Relaxed surfaces of Ag2Ge13O24 (P21/c)

Miller indices refer to the conventional cell with roughly a = 34.9 Å, b = 4.4 Å, c = 5.3 Å, beta = 92.0°. A slab's termination, or an adsorbate's site, needn't be the most stable one. Unless it was free, the lattice is the bulk crystal's, which may come from another functional.

A (010) slab (12 Ag, 78 Ge and 144 O atoms), relaxed in PBEsol with the first 82 atoms held:
234
Lattice="5.3229 0 0 -1.5587 34.708 0 0 0 27.7488" pbc="T T F"
O 2.352 21.885 11.448
Ag -0.126 17.918 11.629
Ag 2.536 17.918 11.691
O 0.071 1.674 11.905
O 1.652 4.089 11.905
O 3.233 6.504 11.906
O 4.815 8.92 11.904
O 1.081 11.341 11.899
O -0.31 21.885 11.871
O 1.258 24.309 11.897
O 2.835 26.72 11.904
O -0.907 29.136 11.904
O 0.674 31.551 11.904
O 2.255 33.967 11.905
O 2.675 13.786 11.953
Ge 4.274 14.494 12.747
Ge 0 0 12.767
Ge 1.582 2.413 12.767
Ge 3.164 4.825 12.766
Ge 4.746 7.238 12.767
Ge 1.004 9.651 12.763
Ge 2.594 12.061 12.78
Ge -0.509 20.214 12.787
Ge 1.17 22.647 12.754
Ge 2.76 25.057 12.772
Ge -0.981 27.47 12.767
Ge 0.601 29.883 12.768
Ge 2.182 32.295 12.767
O 1.509 0.741 13.63
O 3.09 3.157 13.63
O 4.671 5.572 13.631
O 0.929 7.988 13.63
O 2.506 10.399 13.637
O 1.09 20.922 13.581
O 2.684 23.367 13.635
O -1.051 25.788 13.63
O 0.531 28.204 13.628
O 2.112 30.619 13.629
O 3.693 33.034 13.629
O 4.074 12.823 13.663
Ag 1.228 16.79 13.844
Ag 3.89 16.79 13.905
O 4.171 0.741 14.119
O 0.429 3.157 14.119
O 2.01 5.572 14.118
O 3.591 7.988 14.118
O -0.155 10.399 14.111
O 1.412 12.823 14.086
O 0.022 23.367 14.114
O 1.611 25.788 14.119
O 3.192 28.204 14.12
O -0.55 30.619 14.12
O 1.031 33.034 14.12
O 3.751 20.922 14.168
Ge 2.661 0 14.982
Ge 4.243 2.413 14.982
Ge 0.502 4.825 14.983
Ge 2.084 7.238 14.982
Ge 3.666 9.651 14.986
Ge -0.067 12.061 14.969
Ge 1.612 14.494 15.001
Ge 2.152 20.214 14.962
Ge 3.831 22.647 14.994
Ge 0.099 25.057 14.977
Ge 1.68 27.47 14.982
Ge 3.262 29.883 14.981
Ge -0.479 32.295 14.981
O 2.733 1.674 15.844
O 4.314 4.089 15.843
O 0.572 6.504 15.843
O 2.154 8.92 15.845
O 3.742 11.341 15.85
O 0.013 13.786 15.796
O 0.174 26.72 15.845
O 1.754 29.136 15.845
O 3.335 31.551 15.845
O -0.407 33.967 15.844
O 2.352 21.885 15.877
O 3.919 24.309 15.852
Ag -0.126 17.918 16.058
Ag 2.536 17.918 16.12
O -0.31 21.885 16.3
O 3.299 12.202 6.791
Ge -0.355 12.824 7.252
O -0.079 22.031 7.299
O 1.529 24.333 7.339
O 0.252 1.499 7.359
O 1.814 3.885 7.357
O 3.372 6.268 7.359
O 4.927 8.638 7.352
O 3.09 26.671 7.363
O -0.676 29.048 7.363
O 0.887 31.431 7.362
O 2.452 33.819 7.361
O 0.922 11.14 7.482
Ge -0.333 20.461 8.172
Ge 5.236 0.017 8.347
Ge 1.478 2.404 8.345
Ge 3.04 4.786 8.344
Ge 2.51 11.822 8.322
Ge 1.152 22.869 8.321
Ge 2.111 32.338 8.349
Ge 4.596 7.159 8.353
Ge 0.781 9.534 8.382
Ge 2.745 25.197 8.359
Ge -1.018 27.571 8.354
Ge 0.545 29.952 8.351
Ag 4.016 18.192 8.72
O 2.54 10.15 9.046
O 1.318 21.002 8.982
O 1.625 0.648 9.121
O 3.199 3.047 9.12
O 4.768 5.44 9.122
O 0.994 7.827 9.134
O 4.148 12.618 9.054
O 2.825 23.386 9.126
O -0.906 25.767 9.133
O 0.666 28.16 9.129
O 2.24 30.556 9.126
O 3.815 32.956 9.123
Ag 1.361 17.074 9.348
O 1.462 12.748 9.55
O 4.217 0.696 9.731
O 0.469 3.098 9.731
O 2.041 5.498 9.73
O 3.61 7.901 9.735
O 3.897 21.008 9.701
O 0.097 23.404 9.729
O 1.675 25.802 9.737
O 3.253 28.197 9.737
O -0.494 30.598 9.734
O 1.082 33.001 9.733
O -0.161 10.287 9.756
Ag 3.962 15.988 10.107
Ge 2.264 20.253 10.408
Ge -0.099 12.057 10.5
Ge 1.675 14.488 10.479
Ge 4.234 2.397 10.555
Ge 0.488 4.798 10.558
Ge 2.063 7.196 10.557
Ge 3.633 9.605 10.579
Ge 3.837 22.67 10.557
Ge 0.106 25.082 10.562
Ge 1.687 27.488 10.56
Ge 3.265 29.893 10.557
Ge -0.48 32.298 10.556
Ge 1.098 34.702 10.555
O 0.007 13.775 11.263
O 2.727 1.67 11.408
O 4.303 4.079 11.408
O 0.559 6.485 11.412
O 2.127 8.901 11.4
O 3.695 11.333 11.367
O 3.925 24.327 11.423
O 0.179 26.74 11.419
O 1.758 29.149 11.415
O 3.336 31.559 11.412
O -0.409 33.968 11.41
O 0.066 1.67 16.341
O 1.642 4.079 16.341
O 3.221 6.485 16.337
O 4.789 8.901 16.349
O 1.263 24.327 16.326
O 2.841 26.74 16.33
O -0.904 29.149 16.334
O 0.674 31.559 16.337
O 2.252 33.968 16.339
O 1.033 11.333 16.381
O 2.668 13.775 16.485
Ge 1.573 2.397 17.194
Ge 3.149 4.798 17.191
Ge 4.725 7.196 17.192
Ge 0.972 9.605 17.17
Ge 2.562 12.057 17.249
Ge 1.175 22.67 17.192
Ge 2.767 25.082 17.187
Ge -0.975 27.488 17.189
Ge 0.604 29.893 17.192
Ge 2.182 32.298 17.193
Ge 3.759 34.702 17.194
Ge 4.336 14.488 17.27
Ge -0.397 20.253 17.341
Ag 1.301 15.988 17.642
O 1.555 0.696 18.018
O 3.13 3.098 18.018
O 4.703 5.498 18.019
O 0.948 7.901 18.013
O 2.501 10.287 17.993
O 1.235 21.008 18.048
O 2.758 23.404 18.019
O -0.986 25.802 18.012
O 0.592 28.197 18.012
O 2.168 30.598 18.015
O 3.744 33.001 18.016
O 4.123 12.748 18.199
Ag 4.022 17.074 18.401
O 4.287 0.648 18.628
O 0.537 3.047 18.629
O 2.106 5.44 18.627
O 3.655 7.827 18.615
O 0.163 23.386 18.623
O 1.755 25.767 18.616
O 3.327 28.16 18.62
O -0.421 30.556 18.623
O 1.153 32.956 18.625
O -0.121 10.15 18.703
O 1.486 12.618 18.695
O 3.979 21.002 18.767
Ag 1.354 18.192 19.029
Ge 2.575 0.017 19.402
Ge 4.14 2.404 19.403
Ge 0.379 4.786 19.404
Ge 1.934 7.159 19.396
Ge 3.442 9.534 19.367
Ge -0.151 11.822 19.427
Ge 3.814 22.869 19.428
Ge 0.083 25.197 19.39
Ge 1.643 27.571 19.394
Ge 3.206 29.952 19.397
Ge -0.55 32.338 19.4
Ge 2.328 20.461 19.577
O 3.584 11.14 20.267
O 2.913 1.499 20.39
O 4.475 3.885 20.392
O 0.711 6.268 20.39
O 2.266 8.638 20.396
O 4.191 24.333 20.41
O 0.429 26.671 20.386
O 1.985 29.048 20.386
O 3.549 31.431 20.387
O -0.209 33.819 20.388
Ge 2.307 12.824 20.497
O 2.583 22.031 20.45
O 0.637 12.202 20.957

A (20-1) slab (8 Ag, 52 Ge and 96 O atoms), relaxed in PBEsol:
156
Lattice="4.4291 0 0 0 35.8779 0 0 0 26.8549" pbc="T T F"
O 2.723 11.318 7.416
O 3.923 3.905 7.504
O 1.256 14.265 7.731
O 0.989 6.837 8.009
Ge 2.113 12.815 8.144
O 3.814 1.129 8.287
Ge 0.1 5.392 8.293
O 2.919 8.638 8.263
Ge 2.286 10.197 8.829
Ge 4.364 2.725 8.871
Ge 0.153 15.004 9.093
Ag 1.234 18.865 9.066
O 2.736 26.876 9.113
O 3.819 34.324 9.077
O 1.11 11.748 9.178
O 3.44 13.401 9.218
O 1.076 4.235 9.271
O 3.129 5.892 9.312
Ge 2.078 7.514 9.419
Ge 4.26 21.113 9.355
O 1.233 29.802 9.616
Ge 4.376 0.056 9.656
O 1.039 22.311 9.735
O 1.156 9.132 9.887
Ag 3.448 17.359 9.928
O 2.964 24.125 9.933
Ge 2.121 28.356 9.906
O 3.731 31.643 9.879
O 1.046 1.623 9.958
O 3.188 3.191 10.206
O 3.429 10.711 10.162
Ge 4.347 33.24 10.424
Ge 4.357 12.316 10.545
Ge 2.321 25.683 10.478
Ge 2.247 4.812 10.611
O 0.838 13.979 10.652
O 1.276 6.411 10.78
O 1.041 34.809 10.752
O 3.472 7.959 10.91
O 3.163 21.326 10.909
O 1.155 27.19 10.883
O 3.525 28.852 10.92
O 3.176 0.483 10.997
Ge 0.136 30.497 11.001
Ge 2.098 22.969 11.077
Ge 4.375 9.549 11.325
Ge 2.236 2.068 11.384
O 1.046 32.104 11.495
Ag 1.186 17.971 11.586
O 1.194 24.584 11.555
O 0.836 11.193 11.722
O 1.362 3.672 11.786
O 3.083 12.757 11.835
O 3.462 26.148 11.831
O 3.189 33.659 11.795
O 3.546 5.209 11.875
Ge 2.119 14.411 12.009
Ge 4.379 6.867 12.136
Ge 2.24 20.237 12.146
Ge 4.409 27.751 12.215
Ge 2.223 35.229 12.174
O 1.286 21.843 12.432
O 0.937 29.36 12.385
O 0.857 8.454 12.523
O 3.17 30.893 12.521
O 1.347 0.952 12.563
Ag 3.442 16.571 12.6
O 3.475 23.373 12.573
O 3.568 2.484 12.722
O 3.063 9.998 12.67
Ge 2.252 32.469 12.903
Ge 4.394 24.958 12.954
Ge 0.038 4.068 13.137
Ge 2.179 11.604 13.099
O 1.351 34.078 13.34
O 0.885 5.715 13.372
O 1.319 13.291 13.356
O 0.845 26.589 13.398
O 3.059 7.267 13.457
O 3.533 20.565 13.499
O 3.1 28.14 13.483
O 3.566 35.655 13.515
Ge 2.253 29.788 13.718
Ge 4.394 22.251 13.756
Ge 2.18 8.898 13.901
Ge 0.037 1.387 13.952
O 1.354 31.372 14.133
O 0.848 23.857 14.184
O 0.955 2.963 14.334
O 1.261 10.482 14.282
Ag 1.228 17.284 14.255
O 3.072 25.402 14.331
O 3.562 32.904 14.292
O 3.501 12.012 14.423
O 3.152 4.496 14.47
Ge 2.195 6.105 14.64
Ge 0.026 13.619 14.709
Ge 2.164 26.988 14.719
Ge 0.009 34.505 14.681
Ge 4.333 19.444 14.846
O 1.247 7.708 15.024
O 0.869 21.098 15.02
O 1.331 28.647 14.979
O 0.975 0.196 15.06
O 3.051 22.662 15.133
O 3.576 30.184 15.068
O 3.408 9.271 15.299
Ag 3.401 15.884 15.269
O 3.26 1.752 15.36
Ge 2.16 24.306 15.53
Ge 0.021 31.787 15.471
Ge 4.313 10.887 15.778
Ge 2.35 3.358 15.853
O 1.31 5.003 15.935
O 0.949 12.53 15.946
O 1.258 25.897 15.945
O 0.962 33.373 15.858
O 3.37 6.666 15.972
O 3.491 27.444 16.075
O 3.255 34.925 16.103
O 3.053 19.877 16.203
Ge 0.032 29.044 16.244
Ge 2.143 21.539 16.31
Ge 2.132 0.616 16.431
Ge 0.106 8.172 16.377
O 0.974 30.664 16.649
O 1.214 23.145 16.693
Ge 4.335 5.499 16.949
O 0.749 9.731 16.922
Ag 1.233 16.497 16.927
O 3.26 32.233 16.897
O 1.516 2.213 16.976
O 3.371 24.723 16.968
O 3.253 11.545 17.12
O 3.447 4.054 17.239
Ge 2.161 33.799 17.199
Ge 4.292 26.341 17.436
Ge 2.045 12.743 17.5
O 0.914 27.963 17.543
O 1.225 20.455 17.637
O 3.291 29.62 17.584
O 0.521 6.98 17.742
O 3.324 22.108 17.677
Ag 3.449 14.991 17.789
Ge 2.368 18.852 17.762
O 1.605 35.41 17.778
Ge 0.072 23.658 18.026
Ge 2.149 31.131 17.984
O 0.704 25.218 18.592
Ge 2.315 28.464 18.562
O 1.6 32.727 18.568
Ge 4.327 21.04 18.711
O 3.203 27.019 18.846
O 3.471 19.59 19.124
O 0.508 22.538 19.439
O 1.708 29.951 19.351

A (010) slab (12 Ag, 78 Ge and 144 O atoms), relaxed in PBEsol with the first 92 atoms held:
234
Lattice="5.3229 0 0 -1.5587 34.708 0 0 0 27.5065" pbc="T T F"
O 2.733 1.674 11.415
O 4.314 4.089 11.414
O 0.572 6.504 11.414
O 2.154 8.92 11.416
O 3.742 11.341 11.421
O 0.013 13.786 11.367
O 2.352 21.885 11.448
O 3.919 24.309 11.423
O 0.174 26.72 11.416
O 1.754 29.136 11.416
O 3.335 31.551 11.416
O -0.407 33.967 11.415
Ag -0.126 17.918 11.629
Ag 2.536 17.918 11.691
O 0.071 1.674 11.905
O 1.652 4.089 11.905
O 3.233 6.504 11.906
O 4.815 8.92 11.904
O 1.081 11.341 11.899
O -0.31 21.885 11.871
O 1.258 24.309 11.897
O 2.835 26.72 11.904
O -0.907 29.136 11.904
O 0.674 31.551 11.904
O 2.255 33.967 11.905
O 2.675 13.786 11.953
Ge 4.274 14.494 12.747
Ge 0 0 12.767
Ge 1.582 2.413 12.767
Ge 3.164 4.825 12.766
Ge 4.746 7.238 12.767
Ge 1.004 9.651 12.763
Ge 2.594 12.061 12.78
Ge -0.509 20.214 12.787
Ge 1.17 22.647 12.754
Ge 2.76 25.057 12.772
Ge -0.981 27.47 12.767
Ge 0.601 29.883 12.768
Ge 2.182 32.295 12.767
O 1.509 0.741 13.63
O 3.09 3.157 13.63
O 4.671 5.572 13.631
O 0.929 7.988 13.63
O 2.506 10.399 13.637
O 1.09 20.922 13.581
O 2.684 23.367 13.635
O -1.051 25.788 13.63
O 0.531 28.204 13.628
O 2.112 30.619 13.629
O 3.693 33.034 13.629
O 4.074 12.823 13.663
Ag 1.228 16.79 13.844
Ag 3.89 16.79 13.905
O 4.171 0.741 14.119
O 0.429 3.157 14.119
O 2.01 5.572 14.118
O 3.591 7.988 14.118
O -0.155 10.399 14.111
O 1.412 12.823 14.086
O 0.022 23.367 14.114
O 1.611 25.788 14.119
O 3.192 28.204 14.12
O -0.55 30.619 14.12
O 1.031 33.034 14.12
O 3.751 20.922 14.168
Ge 2.661 0 14.982
Ge 4.243 2.413 14.982
Ge 0.502 4.825 14.983
Ge 2.084 7.238 14.982
Ge 3.666 9.651 14.986
Ge -0.067 12.061 14.969
Ge 1.612 14.494 15.001
Ge 2.152 20.214 14.962
Ge 3.831 22.647 14.994
Ge 0.099 25.057 14.977
Ge 1.68 27.47 14.982
Ge 3.262 29.883 14.981
Ge -0.479 32.295 14.981
O 2.733 1.674 15.844
O 4.314 4.089 15.843
O 0.572 6.504 15.843
O 2.154 8.92 15.845
O 3.742 11.341 15.85
O 0.013 13.786 15.796
O 0.174 26.72 15.845
O 1.754 29.136 15.845
O 3.335 31.551 15.845
O -0.407 33.967 15.844
O 2.352 21.885 15.877
O 3.919 24.309 15.852
Ag -0.126 17.918 16.058
Ag 2.536 17.918 16.12
O 3.293 12.29 6.836
Ge -0.362 12.906 7.309
Ag 2.446 17.389 7.292
O -0.082 22.138 7.272
O 1.559 24.369 7.333
O 0.26 1.512 7.363
O 1.824 3.9 7.36
O 3.384 6.288 7.361
O -0.388 8.669 7.361
O 3.109 26.692 7.363
O -0.664 29.065 7.363
O 0.896 31.445 7.364
O 2.46 33.831 7.364
O 0.932 11.182 7.513
Ag -0.229 18.081 7.654
Ge -0.332 20.541 8.08
Ge 1.485 2.419 8.35
Ge 3.049 4.803 8.347
Ge 1.168 22.912 8.311
Ge 5.242 0.03 8.352
Ge 4.606 7.182 8.355
Ge 0.787 9.566 8.392
Ge 2.509 11.862 8.354
Ge 2.767 25.219 8.362
Ge -1.006 27.587 8.356
Ge 0.552 29.965 8.355
Ge 2.117 32.35 8.353
O 1.32 21.05 8.938
O 1.626 0.658 9.128
O 3.201 3.061 9.127
O 4.774 5.459 9.128
O 1.003 7.855 9.14
O 2.55 10.188 9.074
O 4.144 12.653 9.106
O 2.839 23.393 9.121
O -0.896 25.77 9.133
O 0.669 28.163 9.131
O 2.24 30.56 9.13
O 3.814 32.962 9.129
Ag 1.122 16.674 9.505
O 1.454 12.78 9.6
Ag 3.798 16.654 9.579
O 4.217 0.705 9.732
O 0.471 3.111 9.731
O 2.046 5.516 9.729
O 3.616 7.922 9.735
O 3.901 20.984 9.666
O 0.107 23.405 9.732
O 1.68 25.8 9.737
O 3.255 28.198 9.737
O -0.495 30.601 9.735
O 1.081 33.007 9.734
O -0.154 10.314 9.768
Ge 2.25 20.272 10.363
Ge -0.099 12.079 10.535
Ge 1.641 14.478 10.547
Ge 3.845 22.657 10.545
Ge 2.658 -0.001 10.558
Ge 4.238 2.406 10.559
Ge 0.495 4.813 10.561
Ge 2.074 7.215 10.56
Ge 3.648 9.623 10.586
Ge 0.102 25.073 10.566
Ge 1.685 27.479 10.56
Ge 3.262 29.888 10.559
Ge -0.481 32.298 10.559
O 0.065 1.67 16.34
O 1.641 4.078 16.341
O 3.22 6.484 16.338
O 1.266 24.319 16.335
O 2.842 26.742 16.327
O -0.903 29.15 16.331
O 0.674 31.56 16.335
O 2.252 33.969 16.338
O 4.788 8.9 16.351
O 1.031 11.332 16.383
O -0.29 21.891 16.356
O 2.694 13.766 16.484
Ge 1.572 2.396 17.194
Ge 3.149 4.796 17.191
Ge 4.724 7.192 17.192
Ge 0.974 9.598 17.172
Ge 2.558 12.05 17.246
Ge 1.205 22.657 17.242
Ge 2.768 25.081 17.189
Ge -0.974 27.487 17.189
Ge 0.603 29.893 17.191
Ge 2.181 32.298 17.192
Ge 3.759 34.702 17.193
Ge 4.353 14.417 17.289
Ge -0.369 20.292 17.428
Ag 1.14 16.379 17.941
O 1.555 0.696 18.017
O 3.13 3.096 18.018
O 4.703 5.495 18.019
O 0.951 7.893 18.012
O 2.504 10.281 17.992
O 2.786 23.407 18.024
O -0.98 25.806 18.008
O 0.594 28.203 18.01
O 2.168 30.602 18.013
O 3.743 33.003 18.015
O 1.276 20.977 18.083
O 4.133 12.714 18.205
Ag 3.787 16.776 18.191
O 4.286 0.648 18.627
O 0.536 3.045 18.629
O 2.106 5.436 18.629
O 3.656 7.821 18.617
O 1.765 25.779 18.615
O 3.331 28.168 18.617
O -0.421 30.562 18.62
O 1.153 32.958 18.623
O -0.115 10.134 18.71
O 1.491 12.602 18.702
O 0.19 23.398 18.653
O 4.021 21.024 18.852
Ge 2.575 0.017 19.401
Ge 4.139 2.402 19.403
Ge 0.378 4.782 19.405
Ge 1.933 7.153 19.398
Ge 3.442 9.525 19.369
Ge -0.136 11.798 19.443
Ge 0.096 25.208 19.392
Ge 1.651 27.578 19.393
Ge 3.209 29.956 19.395
Ge -0.549 32.339 19.398
Ge 3.829 22.886 19.463
Ge 2.357 20.45 19.741
O 3.593 11.128 20.276
O 2.913 1.498 20.389
O 4.474 3.882 20.392
O 0.709 6.264 20.391
O 2.263 8.633 20.397
O 4.201 24.372 20.416
O 0.439 26.688 20.384
O 1.99 29.058 20.384
O 3.55 31.437 20.385
O -0.209 33.82 20.387
Ge 2.319 12.814 20.5
O 2.596 22.105 20.49
O 0.654 12.185 20.969

A (110) slab (12 Ag, 78 Ge and 144 O atoms), relaxed in PBEsol with the first 104 atoms held:
234
Lattice="5.3229 0 0 -1.5587 34.9895 0 0 0 28.7986" pbc="T T F"
Ge 1.68 26.969 11.439
O 4.171 0.004 11.593
O 2.352 21.315 11.621
O 4.671 4.857 11.72
Ge 2.594 11.401 11.698
Ge 3.262 29.362 11.744
O 0.429 2.399 11.899
O 3.919 23.723 11.902
O 0.929 7.253 12.026
Ge 4.274 13.819 11.974
O -0.31 21.261 12.04
Ge -0.479 31.755 12.05
O 2.01 4.795 12.204
O 0.174 26.116 12.201
O 2.506 9.645 12.338
O 1.258 23.663 12.372
Ge 1.103 34.148 12.355
O 3.591 7.192 12.51
O 1.754 28.512 12.507
Ge 4.243 1.552 12.661
O 4.074 12.046 12.67
Ge -0.509 19.488 12.737
O 2.835 26.054 12.684
O -0.155 9.585 12.808
O 3.335 30.908 12.812
Ge 0.502 3.945 12.967
Ge 1.17 21.906 13.013
O -0.907 28.451 12.99
O 1.412 11.993 13.09
O -0.407 33.304 13.117
Ge 2.084 6.339 13.271
Ge 2.76 24.294 13.335
O 0.674 30.846 13.296
O 2.733 0.71 13.422
Ag 1.228 15.958 13.352
Ag 3.89 15.95 13.413
Ge 3.666 8.732 13.581
O 1.09 20.09 13.614
Ge -0.981 26.689 13.636
O 2.255 33.242 13.602
O 4.314 3.106 13.728
O 0.071 0.648 13.909
Ge -0.067 11.124 13.869
Ge 0.601 29.082 13.942
O 0.572 5.502 14.033
O 2.684 22.508 13.978
O 1.652 3.044 14.215
Ge 1.612 13.534 14.209
O 3.751 20.016 14.196
Ge 2.182 31.475 14.247
O 2.154 7.898 14.34
O -1.051 24.911 14.279
O 3.233 5.44 14.521
O 0.022 22.448 14.452
O 0.531 27.307 14.583
Ge 3.764 33.868 14.552
O 3.742 10.299 14.652
O 4.815 7.836 14.825
O 1.611 24.849 14.764
Ge 1.582 1.272 14.857
O 0.013 12.731 14.908
Ge 2.152 19.213 14.894
O 2.112 29.703 14.889
O 1.081 10.239 15.126
O 3.192 27.245 15.071
Ge 3.164 3.665 15.162
Ge 3.831 21.623 15.235
O 3.693 32.099 15.195
O -0.55 29.641 15.376
Ge 4.746 6.058 15.468
O 2.675 12.657 15.489
Ge 0.099 24.015 15.523
O -0.049 34.494 15.501
Ag -0.126 16.796 15.691
O 1.031 32.037 15.682
O 3.09 1.901 15.808
Ge 1.004 8.453 15.769
Ag 2.536 16.789 15.752
Ge 1.68 26.408 15.832
O 2.352 20.754 16.014
O 2.612 34.433 15.987
O 4.671 4.296 16.114
Ge 2.594 10.841 16.091
Ge 3.262 28.801 16.137
O 0.429 1.839 16.292
O 3.919 23.162 16.296
O 0.929 6.693 16.419
Ge 4.274 13.259 16.367
O -0.31 20.701 16.434
Ge -0.479 31.195 16.443
O 2.01 4.235 16.597
O 0.174 25.555 16.594
O 2.506 9.084 16.732
Ge 1.103 33.588 16.749
O 1.258 23.102 16.766
O 3.591 6.631 16.903
O 1.754 27.952 16.9
Ge 4.243 0.992 17.054
O 4.074 11.486 17.064
Ge -0.509 18.928 17.13
O 2.835 25.493 17.078
O -0.155 9.024 17.202
O 3.335 30.347 17.205
Ge 0.502 3.385 17.36
O 3.851 0.778 7.13
O 0.264 3.136 7.393
O -0.125 22.075 7.496
O 1.81 5.493 7.709
O 1.531 24.278 7.84
O 3.352 7.848 8.009
Ge -0.366 20.341 8.017
O 3.079 26.562 8.164
Ge 1.166 34.869 8.223
Ge 4.37 2.137 8.276
O -0.419 10.169 8.294
O -0.708 28.915 8.457
O -0.36 34.056 8.459
Ge 0.592 4.479 8.581
O 1.209 12.411 8.552
Ge 1.13 22.701 8.605
O 0.922 31.248 8.734
Ge 2.141 6.831 8.881
O 1.321 20.798 8.969
Ge 2.744 24.972 8.972
O 2.723 1.444 9.131
O 2.336 33.712 9.059
Ge 3.692 9.176 9.189
O 4.217 3.773 9.265
Ge -1.036 27.319 9.259
Ag 0.663 16.197 9.446
O 0.075 1.246 9.523
Ge -0.04 11.479 9.469
O 2.82 23.1 9.498
Ge 0.519 29.662 9.547
O 0.453 6.147 9.572
Ge 1.521 13.822 9.632
Ag 3.318 15.813 9.785
O 3.893 20.643 9.755
O -0.91 25.449 9.812
O 1.608 3.645 9.875
O 2.02 8.515 9.882
Ge 2.082 31.991 9.902
Ge -1.43 34.375 9.983
O 0.104 23.032 10.106
O 0.651 27.821 10.102
O 3.185 6.022 10.172
O 3.604 10.887 10.183
Ge 2.24 19.918 10.306
O -0.137 13.236 10.411
O 1.67 25.409 10.413
O 2.199 30.186 10.448
Ge 1.576 1.861 10.534
O 4.757 8.4 10.478
O 3.74 32.582 10.639
O 3.243 27.789 10.71
Ge 3.169 4.235 10.776
O 1.016 10.77 10.784
Ge 3.847 22.196 10.806
O -0.516 30.189 10.993
O 1.53 0.04 11.07
Ge 4.747 6.617 11.081
O 2.578 13.189 11.087
Ge 0.1 24.583 11.145
Ag -0.595 17.493 11.339
O 1.019 32.591 11.269
Ge 1.006 9 11.392
O 3.085 2.495 11.459
Ag 2.073 17.688 11.484
O -0.901 27.86 17.34
Ge 1.173 21.338 17.414
O -0.392 32.753 17.53
O 1.404 11.408 17.555
Ag 1.694 15.039 17.626
Ge 2.081 5.774 17.658
Ge 2.754 23.744 17.711
O 0.655 30.317 17.727
O 2.701 0.168 17.807
Ag 4.36 15.253 17.761
Ge 3.662 8.158 17.961
O 1.186 19.552 18.019
Ge -0.983 26.123 18.022
O 4.266 2.57 18.09
O 2.212 32.766 18.156
Ge -0.097 10.54 18.323
O 2.747 21.973 18.321
Ge 0.609 28.5 18.265
O 5.31 0.175 18.351
O 0.516 4.956 18.388
O -1 24.342 18.628
O 1.537 2.544 18.699
O 2.087 7.333 18.687
O 3.899 19.506 18.696
Ge 1.501 12.816 18.842
Ge 2.06 30.976 18.812
O 0.157 21.853 18.923
O 0.579 26.718 18.924
Ge -1.452 33.365 18.897
O 3.105 4.918 18.992
O 3.644 9.709 19.002
O 1.738 24.222 19.226
Ge 1.674 0.708 19.254
O 4.667 7.288 19.29
Ag 0.448 16.925 19.318
O 2.112 29.116 19.274
O -0.159 12.094 19.381
Ge 3.235 3.058 19.544
Ge 2.24 18.914 19.475
O 3.294 26.592 19.534
O 0.924 9.63 19.634
Ge 3.798 21.256 19.637
Ag 3.104 16.541 19.66
O -0.535 28.922 19.669
O 3.618 31.643 19.738
Ge 4.784 5.411 19.836
Ge 0.064 23.558 19.914
Ge 1.012 7.754 20.134
O -0.289 34.111 20.064
O 2.418 11.934 20.179
Ge 1.605 25.902 20.221
O 2.904 1.46 20.343
O 0.994 31.298 20.337
Ge 2.62 10.023 20.515
Ge 3.145 28.238 20.524
O 4.452 3.819 20.638
O 2.546 20.327 20.552
Ge -0.534 30.491 20.577
O 4.176 22.565 20.812
O 0.669 6.165 20.936
Ge 4.112 12.382 21.122
O 0.393 24.89 21.094
O 2.234 8.437 21.264
O 1.931 27.242 21.409
O 3.878 10.641 21.624
O 3.664 29.594 21.671
